Relaxed surfaces of PtAs17V18Si18 (P4mm)

Miller indices refer to the conventional cell with roughly a = 10.2 Å, c = 7.4 Å. A slab's termination, or an adsorbate's site, needn't be the most stable one. Unless it was free, the lattice is the bulk crystal's, which may come from another functional.

A (001) slab (34 As, 2 Pt, 36 Si and 36 V atoms), relaxed in RPBE with the first 54 atoms held:
108
Lattice="10.3067 0 0 0 10.3067 0 0 0 27.935" pbc="T T F"
Pt 0 0 6.027
As 3.364 0 6.113
As 6.943 0 6.113
As 0 3.364 6.113
As 3.452 3.452 6.062
As 6.855 3.452 6.062
As 0 6.943 6.113
As 3.452 6.855 6.062
As 6.855 6.855 6.062
V 5.153 1.733 7.073
V 1.771 1.771 7.084
V 8.536 1.771 7.084
V 1.733 5.153 7.073
V 5.153 5.153 7.081
V 8.574 5.153 7.073
V 1.771 8.536 7.084
V 8.536 8.536 7.084
V 5.153 8.574 7.073
Si 1.721 0 8.929
Si 5.153 0 8.942
Si 8.586 0 8.929
Si 0 1.721 8.929
Si 0 5.153 8.942
Si 0 8.586 8.929
Si 3.438 1.721 8.967
Si 6.868 1.721 8.967
Si 1.721 3.438 8.967
Si 5.153 3.437 8.962
Si 8.586 3.438 8.967
Si 3.437 5.153 8.962
Si 6.87 5.153 8.962
Si 1.721 6.868 8.967
Si 5.153 6.87 8.962
Si 8.586 6.868 8.967
Si 3.438 8.586 8.967
Si 6.868 8.586 8.967
V 0 0 10.876
V 3.45 0 10.857
V 6.857 0 10.857
V 0 3.45 10.857
V 3.438 3.438 10.867
V 6.869 3.438 10.867
V 0 6.857 10.857
V 3.438 6.869 10.867
V 6.869 6.869 10.867
As 1.693 1.693 11.892
As 5.153 1.719 11.869
As 8.613 1.693 11.892
As 1.719 5.153 11.869
As 5.153 5.153 11.861
As 8.588 5.153 11.869
As 1.693 8.613 11.892
As 5.153 8.588 11.869
As 8.613 8.613 11.892
Pt 0 0 13.545
As 3.428 0 13.581
As 6.879 0 13.581
As 0 3.428 13.581
As 3.454 3.454 13.565
As 6.853 3.454 13.565
As 0 6.879 13.581
As 3.454 6.853 13.565
As 6.853 6.853 13.565
V 5.153 1.724 14.584
V 1.783 1.783 14.565
V 8.524 1.783 14.565
V 1.724 5.153 14.584
V 5.153 5.153 14.585
V 8.583 5.153 14.584
V 1.783 8.524 14.565
V 8.524 8.524 14.565
V 5.153 8.583 14.584
Si 1.716 0 16.415
Si 8.591 0 16.415
Si 0 1.716 16.415
Si 0 8.591 16.415
Si 5.153 0 16.476
Si 3.438 1.721 16.479
Si 6.868 1.721 16.479
Si 1.721 3.438 16.479
Si 5.153 3.435 16.495
Si 8.586 3.438 16.479
Si 0 5.153 16.476
Si 3.435 5.153 16.495
Si 6.872 5.153 16.495
Si 1.721 6.868 16.479
Si 5.153 6.872 16.495
Si 8.586 6.868 16.479
Si 3.438 8.586 16.479
Si 6.868 8.586 16.479
V 0 0 18.304
V 3.432 0 18.351
V 6.875 0 18.351
V 0 3.432 18.351
V 3.432 3.432 18.371
V 6.875 3.432 18.371
V 0 6.875 18.351
V 3.432 6.875 18.371
V 6.875 6.875 18.371
As 1.71 1.71 19.331
As 8.597 1.71 19.331
As 1.71 8.597 19.331
As 8.597 8.597 19.331
As 5.153 1.71 19.356
As 1.71 5.153 19.356
As 5.153 5.153 19.356
As 8.597 5.153 19.356
As 5.153 8.597 19.356

A (001) slab with H added as an adsorbate (34 As, 1 H, 2 Pt, 36 Si and 36 V atoms), relaxed in RPBE with the first 54 atoms held:
109
Lattice="10.3067 0 0 0 10.3067 0 0 0 27.935" pbc="T T F"
As 1.711 1.711 6.11
As 5.153 1.711 6.085
As 8.596 1.711 6.11
As 1.711 5.153 6.085
As 5.153 5.153 6.085
As 8.595 5.153 6.085
As 1.711 8.596 6.11
As 5.153 8.595 6.085
As 8.596 8.596 6.11
V 0 0 7.135
V 3.433 0 7.09
V 6.873 0 7.09
V 0 3.433 7.09
V 3.433 3.433 7.072
V 6.874 3.433 7.072
V 0 6.873 7.09
V 3.433 6.874 7.072
V 6.874 6.874 7.072
Si 1.715 0 9.023
Si 5.153 0 8.967
Si 8.591 0 9.023
Si 0 1.715 9.023
Si 3.438 1.72 8.963
Si 6.868 1.72 8.963
Si 1.72 3.438 8.963
Si 5.153 3.435 8.95
Si 8.586 3.438 8.963
Si 0 5.153 8.967
Si 3.435 5.153 8.95
Si 6.871 5.153 8.95
Si 1.72 6.868 8.963
Si 5.153 6.871 8.95
Si 8.586 6.868 8.963
Si 0 8.591 9.023
Si 3.438 8.586 8.963
Si 6.868 8.586 8.963
V 5.153 1.724 10.862
V 1.78 1.78 10.875
V 8.527 1.78 10.875
V 1.724 5.153 10.862
V 5.153 5.153 10.864
V 8.583 5.153 10.862
V 1.78 8.527 10.875
V 8.527 8.527 10.875
V 5.153 8.583 10.862
Pt 0 0 11.892
As 3.426 0 11.861
As 6.881 0 11.861
As 0 3.426 11.861
As 3.452 3.452 11.877
As 6.855 3.452 11.877
As 0 6.881 11.861
As 3.452 6.855 11.877
As 6.855 6.855 11.877
As 1.691 1.691 13.551
As 5.153 1.72 13.572
As 8.615 1.691 13.551
As 1.72 5.153 13.572
As 5.153 5.153 13.583
As 8.587 5.153 13.572
As 1.691 8.615 13.551
As 5.153 8.587 13.572
As 8.615 8.615 13.551
V 0 0 14.561
V 3.455 0 14.588
V 6.852 0 14.588
V 3.439 3.439 14.573
V 6.867 3.439 14.573
V 0 3.455 14.588
V 0 6.852 14.588
V 3.439 6.867 14.573
V 6.867 6.867 14.573
Si 1.722 0 16.528
Si 5.153 0 16.493
Si 8.585 0 16.528
Si 0 1.722 16.528
Si 3.442 1.723 16.471
Si 6.865 1.723 16.471
Si 1.723 3.442 16.471
Si 5.153 3.44 16.48
Si 8.584 3.442 16.471
Si 0 5.153 16.493
Si 3.44 5.153 16.48
Si 6.867 5.153 16.48
Si 1.723 6.865 16.471
Si 5.153 6.867 16.48
Si 8.584 6.865 16.471
Si 0 8.585 16.528
Si 3.442 8.584 16.471
Si 6.865 8.584 16.471
V 5.153 1.729 18.355
V 1.804 1.804 18.368
V 8.503 1.804 18.368
V 1.728 5.153 18.355
V 5.153 5.153 18.371
V 8.578 5.153 18.355
V 1.805 8.502 18.368
V 8.501 8.502 18.368
V 5.153 8.578 18.355
As 3.403 0.001 19.326
As 6.903 0.001 19.326
As 0 3.403 19.326
As 0 6.903 19.326
Pt 0 10.301 19.276
As 3.458 3.459 19.382
As 6.848 3.459 19.382
As 3.459 6.848 19.382
As 6.848 6.848 19.382
H 0 10.297 20.838

A (001) slab with H added as an adsorbate (34 As, 1 H, 2 Pt, 36 Si and 36 V atoms), relaxed in RPBE with the first 54 atoms held:
109
Lattice="10.3067 0 0 0 10.3067 0 0 0 27.935" pbc="T T F"
Pt 0 0 6.027
As 3.364 0 6.113
As 6.943 0 6.113
As 0 3.364 6.113
As 3.452 3.452 6.062
As 6.855 3.452 6.062
As 0 6.943 6.113
As 3.452 6.855 6.062
As 6.855 6.855 6.062
V 5.153 1.733 7.073
V 1.771 1.771 7.084
V 8.536 1.771 7.084
V 1.733 5.153 7.073
V 5.153 5.153 7.081
V 8.574 5.153 7.073
V 1.771 8.536 7.084
V 8.536 8.536 7.084
V 5.153 8.574 7.073
Si 1.721 0 8.929
Si 5.153 0 8.942
Si 8.586 0 8.929
Si 0 1.721 8.929
Si 0 5.153 8.942
Si 0 8.586 8.929
Si 3.438 1.721 8.967
Si 6.868 1.721 8.967
Si 1.721 3.438 8.967
Si 5.153 3.437 8.962
Si 8.586 3.438 8.967
Si 3.437 5.153 8.962
Si 6.87 5.153 8.962
Si 1.721 6.868 8.967
Si 5.153 6.87 8.962
Si 8.586 6.868 8.967
Si 3.438 8.586 8.967
Si 6.868 8.586 8.967
V 0 0 10.876
V 3.45 0 10.857
V 6.857 0 10.857
V 0 3.45 10.857
V 3.438 3.438 10.867
V 6.869 3.438 10.867
V 0 6.857 10.857
V 3.438 6.869 10.867
V 6.869 6.869 10.867
As 1.693 1.693 11.892
As 5.153 1.719 11.869
As 8.613 1.693 11.892
As 1.719 5.153 11.869
As 5.153 5.153 11.861
As 8.588 5.153 11.869
As 1.693 8.613 11.892
As 5.153 8.588 11.869
As 8.613 8.613 11.892
Pt 0 0 13.548
As 3.428 0 13.583
As 6.879 0 13.583
As 0 3.428 13.583
As 3.453 3.453 13.561
As 6.853 3.453 13.561
As 0 6.879 13.583
As 3.453 6.853 13.561
As 6.853 6.853 13.561
V 5.153 1.725 14.583
V 1.785 1.785 14.564
V 8.522 1.785 14.564
V 1.725 5.153 14.583
V 5.153 5.153 14.575
V 8.581 5.153 14.583
V 1.785 8.522 14.564
V 8.522 8.522 14.564
V 5.153 8.581 14.583
Si 1.716 0 16.412
Si 8.59 0 16.412
Si 0 1.716 16.412
Si 0 8.59 16.412
Si 5.153 0 16.474
Si 3.438 1.722 16.479
Si 6.868 1.722 16.479
Si 1.722 3.438 16.479
Si 5.153 3.435 16.49
Si 8.585 3.438 16.479
Si 0 5.153 16.474
Si 3.435 5.153 16.49
Si 6.872 5.153 16.49
Si 1.722 6.868 16.479
Si 5.153 6.872 16.49
Si 8.585 6.868 16.479
Si 3.438 8.585 16.479
Si 6.868 8.585 16.479
V 0 0 18.312
V 3.433 0 18.345
V 6.874 0 18.345
V 0 3.433 18.345
V 0 6.874 18.345
V 3.422 3.422 18.383
V 6.885 3.422 18.383
V 3.422 6.885 18.383
V 6.885 6.885 18.383
As 1.709 1.709 19.339
As 8.597 1.709 19.339
As 1.709 8.597 19.339
As 8.597 8.597 19.339
As 5.153 1.711 19.368
As 1.711 5.153 19.368
As 5.153 5.153 19.402
As 8.596 5.153 19.368
As 5.153 8.596 19.368
H 5.153 5.153 20.936

A (001) slab with H added as an adsorbate (34 As, 1 H, 2 Pt, 36 Si and 36 V atoms), relaxed in RPBE with the first 54 atoms held:
109
Lattice="10.3067 0 0 0 10.3067 0 0 0 27.935" pbc="T T F"
As 1.711 1.711 6.11
As 5.153 1.711 6.085
As 8.596 1.711 6.11
As 1.711 5.153 6.085
As 5.153 5.153 6.085
As 8.595 5.153 6.085
As 1.711 8.596 6.11
As 5.153 8.595 6.085
As 8.596 8.596 6.11
V 0 0 7.135
V 3.433 0 7.09
V 6.873 0 7.09
V 0 3.433 7.09
V 3.433 3.433 7.072
V 6.874 3.433 7.072
V 0 6.873 7.09
V 3.433 6.874 7.072
V 6.874 6.874 7.072
Si 1.715 0 9.023
Si 5.153 0 8.967
Si 8.591 0 9.023
Si 0 1.715 9.023
Si 3.438 1.72 8.963
Si 6.868 1.72 8.963
Si 1.72 3.438 8.963
Si 5.153 3.435 8.95
Si 8.586 3.438 8.963
Si 0 5.153 8.967
Si 3.435 5.153 8.95
Si 6.871 5.153 8.95
Si 1.72 6.868 8.963
Si 5.153 6.871 8.95
Si 8.586 6.868 8.963
Si 0 8.591 9.023
Si 3.438 8.586 8.963
Si 6.868 8.586 8.963
V 5.153 1.724 10.862
V 1.78 1.78 10.875
V 8.527 1.78 10.875
V 1.724 5.153 10.862
V 5.153 5.153 10.864
V 8.583 5.153 10.862
V 1.78 8.527 10.875
V 8.527 8.527 10.875
V 5.153 8.583 10.862
Pt 0 0 11.892
As 3.426 0 11.861
As 6.881 0 11.861
As 0 3.426 11.861
As 3.452 3.452 11.877
As 6.855 3.452 11.877
As 0 6.881 11.861
As 3.452 6.855 11.877
As 6.855 6.855 11.877
As 1.695 1.695 13.547
As 8.611 1.696 13.55
As 1.696 8.611 13.55
As 5.154 1.722 13.569
As 1.722 5.154 13.569
As 5.154 5.154 13.585
As 8.584 5.154 13.573
As 5.154 8.584 13.573
As 8.612 8.612 13.551
V 0.001 0.001 14.55
V 3.457 0.001 14.585
V 6.851 0.001 14.587
V 3.44 3.44 14.573
V 6.866 3.44 14.579
V 0.001 3.457 14.585
V 0.001 6.851 14.587
V 3.44 6.866 14.579
V 6.867 6.867 14.578
Si 5.155 0 16.496
Si 8.587 0 16.504
Si 3.44 1.719 16.47
Si 6.87 1.722 16.475
Si 10.305 1.722 16.496
Si 1.719 3.44 16.47
Si 5.156 3.438 16.483
Si 8.586 3.441 16.473
Si 0 5.155 16.496
Si 3.438 5.156 16.483
Si 6.87 5.154 16.487
Si 1.722 6.87 16.475
Si 5.154 6.87 16.487
Si 8.586 6.869 16.476
Si 0 8.587 16.504
Si 3.441 8.586 16.473
Si 6.869 8.586 16.476
Si 1.722 10.305 16.496
V 1.744 1.744 18.364
V 5.167 1.708 18.378
V 8.548 1.769 18.352
V 1.708 5.167 18.378
V 5.17 5.17 18.382
V 8.584 5.151 18.363
V 1.769 8.548 18.352
V 8.54 8.54 18.36
V 5.151 8.584 18.363
As 3.367 0.009 19.341
As 6.945 0 19.345
As 0.009 3.367 19.341
As 0 6.945 19.345
Pt 0 0 19.415
As 6.862 3.446 19.403
As 3.451 3.451 19.359
As 3.446 6.862 19.403
As 6.861 6.861 19.38
H 3.413 3.413 20.891

A (001) slab with OH added as an adsorbate (34 As, 1 H, 1 O, 2 Pt, 36 Si and 36 V atoms), relaxed in RPBE with the first 54 atoms held:
110
Lattice="10.3067 0 0 0 10.3067 0 0 0 27.935" pbc="T T F"
Pt 0 0 6.027
As 3.364 0 6.113
As 6.943 0 6.113
As 0 3.364 6.113
As 3.452 3.452 6.062
As 6.855 3.452 6.062
As 0 6.943 6.113
As 3.452 6.855 6.062
As 6.855 6.855 6.062
V 5.153 1.733 7.073
V 1.771 1.771 7.084
V 8.536 1.771 7.084
V 1.733 5.153 7.073
V 5.153 5.153 7.081
V 8.574 5.153 7.073
V 1.771 8.536 7.084
V 8.536 8.536 7.084
V 5.153 8.574 7.073
Si 1.721 0 8.929
Si 5.153 0 8.942
Si 8.586 0 8.929
Si 0 1.721 8.929
Si 0 5.153 8.942
Si 0 8.586 8.929
Si 3.438 1.721 8.967
Si 6.868 1.721 8.967
Si 1.721 3.438 8.967
Si 5.153 3.437 8.962
Si 8.586 3.438 8.967
Si 3.437 5.153 8.962
Si 6.87 5.153 8.962
Si 1.721 6.868 8.967
Si 5.153 6.87 8.962
Si 8.586 6.868 8.967
Si 3.438 8.586 8.967
Si 6.868 8.586 8.967
V 0 0 10.876
V 3.45 0 10.857
V 6.857 0 10.857
V 0 3.45 10.857
V 3.438 3.438 10.867
V 6.869 3.438 10.867
V 0 6.857 10.857
V 3.438 6.869 10.867
V 6.869 6.869 10.867
As 1.693 1.693 11.892
As 5.153 1.719 11.869
As 8.613 1.693 11.892
As 1.719 5.153 11.869
As 5.153 5.153 11.861
As 8.588 5.153 11.869
As 1.693 8.613 11.892
As 5.153 8.588 11.869
As 8.613 8.613 11.892
Pt 0 0 13.549
As 3.427 0 13.583
As 6.878 0 13.582
As 0 3.428 13.582
As 3.453 3.454 13.561
As 6.852 3.454 13.561
As 0 6.879 13.582
As 3.453 6.853 13.561
As 6.852 6.853 13.561
V 5.153 1.725 14.583
V 1.785 1.786 14.564
V 8.521 1.785 14.564
V 1.724 5.153 14.583
V 5.153 5.153 14.576
V 8.582 5.153 14.582
V 1.785 8.521 14.564
V 8.521 8.522 14.564
V 5.153 8.581 14.583
Si 1.716 0 16.413
Si 8.59 0 16.413
Si 0 1.716 16.414
Si 0 8.59 16.414
Si 5.153 0 16.472
Si 3.439 1.722 16.478
Si 6.867 1.722 16.477
Si 1.721 3.439 16.479
Si 5.153 3.437 16.493
Si 8.584 3.439 16.476
Si -0.001 5.153 16.472
Si 3.435 5.153 16.492
Si 6.871 5.153 16.492
Si 1.721 6.868 16.479
Si 5.153 6.87 16.493
Si 8.584 6.867 16.476
Si 3.439 8.584 16.478
Si 6.867 8.585 16.477
V 0 0 18.315
V 3.433 0 18.343
V 6.873 0 18.341
V 10.305 3.433 18.343
V 10.305 6.874 18.343
V 3.419 3.423 18.384
V 6.888 3.421 18.38
V 3.419 6.884 18.384
V 6.888 6.885 18.38
As 1.709 1.71 19.342
As 8.596 1.712 19.34
As 1.709 8.597 19.342
As 8.596 8.595 19.34
As 5.153 1.703 19.368
As 1.694 5.153 19.366
As 5.157 5.153 19.355
As 8.606 5.153 19.386
As 5.153 8.604 19.368
O 5.066 5.153 21.202
H 5.977 5.153 21.549

A (001) slab with OH added as an adsorbate (34 As, 1 H, 1 O, 2 Pt, 36 Si and 36 V atoms), relaxed in RPBE with the first 54 atoms held:
110
Lattice="10.3067 0 0 0 10.3067 0 0 0 27.935" pbc="T T F"
As 1.711 1.711 6.11
As 5.153 1.711 6.085
As 8.596 1.711 6.11
As 1.711 5.153 6.085
As 5.153 5.153 6.085
As 8.595 5.153 6.085
As 1.711 8.596 6.11
As 5.153 8.595 6.085
As 8.596 8.596 6.11
V 0 0 7.135
V 3.433 0 7.09
V 6.873 0 7.09
V 0 3.433 7.09
V 3.433 3.433 7.072
V 6.874 3.433 7.072
V 0 6.873 7.09
V 3.433 6.874 7.072
V 6.874 6.874 7.072
Si 1.715 0 9.023
Si 5.153 0 8.967
Si 8.591 0 9.023
Si 0 1.715 9.023
Si 3.438 1.72 8.963
Si 6.868 1.72 8.963
Si 1.72 3.438 8.963
Si 5.153 3.435 8.95
Si 8.586 3.438 8.963
Si 0 5.153 8.967
Si 3.435 5.153 8.95
Si 6.871 5.153 8.95
Si 1.72 6.868 8.963
Si 5.153 6.871 8.95
Si 8.586 6.868 8.963
Si 0 8.591 9.023
Si 3.438 8.586 8.963
Si 6.868 8.586 8.963
V 5.153 1.724 10.862
V 1.78 1.78 10.875
V 8.527 1.78 10.875
V 1.724 5.153 10.862
V 5.153 5.153 10.864
V 8.583 5.153 10.862
V 1.78 8.527 10.875
V 8.527 8.527 10.875
V 5.153 8.583 10.862
Pt 0 0 11.892
As 3.426 0 11.861
As 6.881 0 11.861
As 0 3.426 11.861
As 3.452 3.452 11.877
As 6.855 3.452 11.877
As 0 6.881 11.861
As 3.452 6.855 11.877
As 6.855 6.855 11.877
As 1.695 1.696 13.547
As 5.154 1.722 13.569
As 8.611 1.695 13.55
As 1.722 5.154 13.569
As 5.153 5.153 13.586
As 8.584 5.155 13.573
As 1.695 8.611 13.551
As 5.154 8.585 13.573
As 8.612 8.612 13.552
V 0.001 0.001 14.55
V 3.456 0.001 14.585
V 6.85 0.001 14.587
V 3.439 3.44 14.574
V 6.867 3.439 14.578
V 0 3.457 14.585
V 0.001 6.85 14.588
V 3.439 6.866 14.579
V 6.866 6.867 14.578
Si 1.723 -0.001 16.495
Si 5.153 0 16.495
Si 3.44 1.721 16.473
Si 6.87 1.721 16.475
Si 10.305 1.723 16.495
Si 1.719 3.441 16.472
Si 5.157 3.438 16.485
Si 8.586 3.44 16.473
Si 3.438 5.155 16.486
Si 6.871 5.153 16.485
Si 10.306 5.154 16.496
Si 1.721 6.87 16.477
Si 5.153 6.871 16.486
Si 8.585 6.869 16.478
Si -0.001 8.587 16.505
Si 3.44 8.586 16.472
Si 6.868 8.586 16.477
Si 8.586 10.306 16.504
V 1.766 8.551 18.35
V 1.745 1.75 18.364
V 5.169 1.705 18.378
V 8.55 1.764 18.35
V 1.704 5.167 18.38
V 5.175 5.173 18.378
V 8.583 5.15 18.364
V 8.538 8.539 18.363
V 5.149 8.585 18.361
As 3.361 0.005 19.345
As 6.942 0.002 19.35
As -0.001 3.361 19.343
As 3.457 3.456 19.307
As 6.875 3.445 19.419
As 0 6.946 19.351
As 3.447 6.872 19.404
As 6.861 6.858 19.386
Pt 10.3 10.302 19.42
O 3.331 3.414 21.151
H 4.233 3.479 21.517

A (001) slab with OH added as an adsorbate (34 As, 1 H, 1 O, 2 Pt, 36 Si and 36 V atoms), relaxed in RPBE with the first 54 atoms held:
110
Lattice="10.3067 0 0 0 10.3067 0 0 0 27.935" pbc="T T F"
As 1.711 1.711 6.11
As 5.153 1.711 6.085
As 8.596 1.711 6.11
As 1.711 5.153 6.085
As 5.153 5.153 6.085
As 8.595 5.153 6.085
As 1.711 8.596 6.11
As 5.153 8.595 6.085
As 8.596 8.596 6.11
V 0 0 7.135
V 3.433 0 7.09
V 6.873 0 7.09
V 0 3.433 7.09
V 3.433 3.433 7.072
V 6.874 3.433 7.072
V 0 6.873 7.09
V 3.433 6.874 7.072
V 6.874 6.874 7.072
Si 1.715 0 9.023
Si 5.153 0 8.967
Si 8.591 0 9.023
Si 0 1.715 9.023
Si 3.438 1.72 8.963
Si 6.868 1.72 8.963
Si 1.72 3.438 8.963
Si 5.153 3.435 8.95
Si 8.586 3.438 8.963
Si 0 5.153 8.967
Si 3.435 5.153 8.95
Si 6.871 5.153 8.95
Si 1.72 6.868 8.963
Si 5.153 6.871 8.95
Si 8.586 6.868 8.963
Si 0 8.591 9.023
Si 3.438 8.586 8.963
Si 6.868 8.586 8.963
V 5.153 1.724 10.862
V 1.78 1.78 10.875
V 8.527 1.78 10.875
V 1.724 5.153 10.862
V 5.153 5.153 10.864
V 8.583 5.153 10.862
V 1.78 8.527 10.875
V 8.527 8.527 10.875
V 5.153 8.583 10.862
Pt 0 0 11.892
As 3.426 0 11.861
As 6.881 0 11.861
As 0 3.426 11.861
As 3.452 3.452 11.877
As 6.855 3.452 11.877
As 0 6.881 11.861
As 3.452 6.855 11.877
As 6.855 6.855 11.877
As 1.682 1.682 13.556
As 5.152 1.716 13.569
As 8.623 1.686 13.559
As 5.144 5.144 13.57
As 1.717 5.152 13.569
As 8.595 5.154 13.564
As 1.687 8.624 13.56
As 5.155 8.596 13.565
As 8.625 8.626 13.556
V 6.86 6.859 14.542
V 3.457 0.008 14.593
V 6.858 0.013 14.587
V 3.428 3.428 14.576
V 6.864 3.438 14.56
V 0.008 3.457 14.591
V 0.013 6.857 14.586
V 3.439 6.864 14.559
V 10.301 10.302 14.599
Si 8.585 3.47 16.45
Si 8.576 6.86 16.425
Si 6.862 8.576 16.426
Si 5.171 0.01 16.501
Si 3.431 1.714 16.5
Si 6.884 1.738 16.476
Si 10.296 1.729 16.536
Si 1.714 3.432 16.501
Si 5.146 3.43 16.464
Si 3.43 5.146 16.463
Si 0.011 5.172 16.496
Si 6.857 5.153 16.451
Si 1.74 6.885 16.473
Si 5.153 6.857 16.45
Si 3.47 8.585 16.45
Si 1.726 10.3 16.543
Si 10.301 8.581 16.616
Si 8.583 10.3 16.621
V 5.142 5.143 18.346
V 8.539 5.193 18.335
V 8.39 8.388 18.342
V 5.196 8.536 18.336
V 1.709 1.726 18.445
V 5.156 1.751 18.379
V 8.529 1.91 18.365
V 1.75 5.162 18.377
V 1.914 8.527 18.365
Pt 10.067 10.072 19.099
As 7.025 0.035 19.289
As 10.26 3.563 19.307
As 0.039 7.014 19.278
As 3.555 10.259 19.277
As 3.448 3.451 19.377
As 6.832 3.504 19.408
As 3.507 6.827 19.41
As 6.786 6.783 19.46
O 1.184 1.046 20.302
H 0.63 1.67 20.813

A (001) slab (34 As, 2 Pt, 36 Si and 36 V atoms), relaxed in RPBE with the first 54 atoms held:
108
Lattice="10.3067 0 0 0 10.3067 0 0 0 27.935" pbc="T T F"
As 1.711 1.711 6.11
As 5.153 1.711 6.085
As 8.596 1.711 6.11
As 1.711 5.153 6.085
As 5.153 5.153 6.085
As 8.595 5.153 6.085
As 1.711 8.596 6.11
As 5.153 8.595 6.085
As 8.596 8.596 6.11
V 0 0 7.135
V 3.433 0 7.09
V 6.873 0 7.09
V 0 3.433 7.09
V 3.433 3.433 7.072
V 6.874 3.433 7.072
V 0 6.873 7.09
V 3.433 6.874 7.072
V 6.874 6.874 7.072
Si 1.715 0 9.023
Si 5.153 0 8.967
Si 8.591 0 9.023
Si 0 1.715 9.023
Si 3.438 1.72 8.963
Si 6.868 1.72 8.963
Si 1.72 3.438 8.963
Si 5.153 3.435 8.95
Si 8.586 3.438 8.963
Si 0 5.153 8.967
Si 3.435 5.153 8.95
Si 6.871 5.153 8.95
Si 1.72 6.868 8.963
Si 5.153 6.871 8.95
Si 8.586 6.868 8.963
Si 0 8.591 9.023
Si 3.438 8.586 8.963
Si 6.868 8.586 8.963
V 5.153 1.724 10.862
V 1.78 1.78 10.875
V 8.527 1.78 10.875
V 1.724 5.153 10.862
V 5.153 5.153 10.864
V 8.583 5.153 10.862
V 1.78 8.527 10.875
V 8.527 8.527 10.875
V 5.153 8.583 10.862
Pt 0 0 11.892
As 3.426 0 11.861
As 6.881 0 11.861
As 0 3.426 11.861
As 3.452 3.452 11.877
As 6.855 3.452 11.877
As 0 6.881 11.861
As 3.452 6.855 11.877
As 6.855 6.855 11.877
As 1.695 1.695 13.55
As 5.153 1.722 13.572
As 8.612 1.695 13.55
As 1.721 5.154 13.572
As 5.154 5.154 13.587
As 8.585 5.153 13.572
As 1.695 8.612 13.55
As 5.153 8.585 13.572
As 8.612 8.612 13.55
V 0 0.001 14.549
V 3.456 0 14.587
V 6.85 0 14.587
V 3.441 3.441 14.576
V 6.866 3.44 14.577
V -0.001 3.457 14.587
V -0.001 6.85 14.587
V 3.44 6.867 14.577
V 6.868 6.868 14.577
Si 1.722 0.001 16.505
Si 5.152 -0.001 16.502
Si 8.586 0.001 16.503
Si 0 1.722 16.506
Si 3.441 1.723 16.472
Si 6.865 1.721 16.474
Si 1.723 3.441 16.473
Si 5.154 3.439 16.483
Si 8.584 3.439 16.475
Si -0.001 5.152 16.502
Si 3.438 5.154 16.483
Si 6.869 5.154 16.483
Si 1.721 6.866 16.474
Si 5.154 6.87 16.483
Si 8.585 6.868 16.476
Si 0 8.587 16.503
Si 3.438 8.584 16.476
Si 6.868 8.585 16.477
V 5.152 1.732 18.371
V 1.774 1.772 18.355
V 8.533 1.763 18.356
V 1.732 5.152 18.371
V 5.154 5.155 18.364
V 8.574 5.152 18.372
V 1.761 8.536 18.356
V 8.545 8.543 18.357
V 5.152 8.574 18.372
As 10.304 3.359 19.329
As 10.304 6.94 19.329
As 3.361 10.304 19.329
As 6.94 10.304 19.329
Pt 0.029 0.048 19.409
As 6.856 3.449 19.379
As 3.452 3.452 19.38
As 3.448 6.857 19.378
As 6.859 6.859 19.377
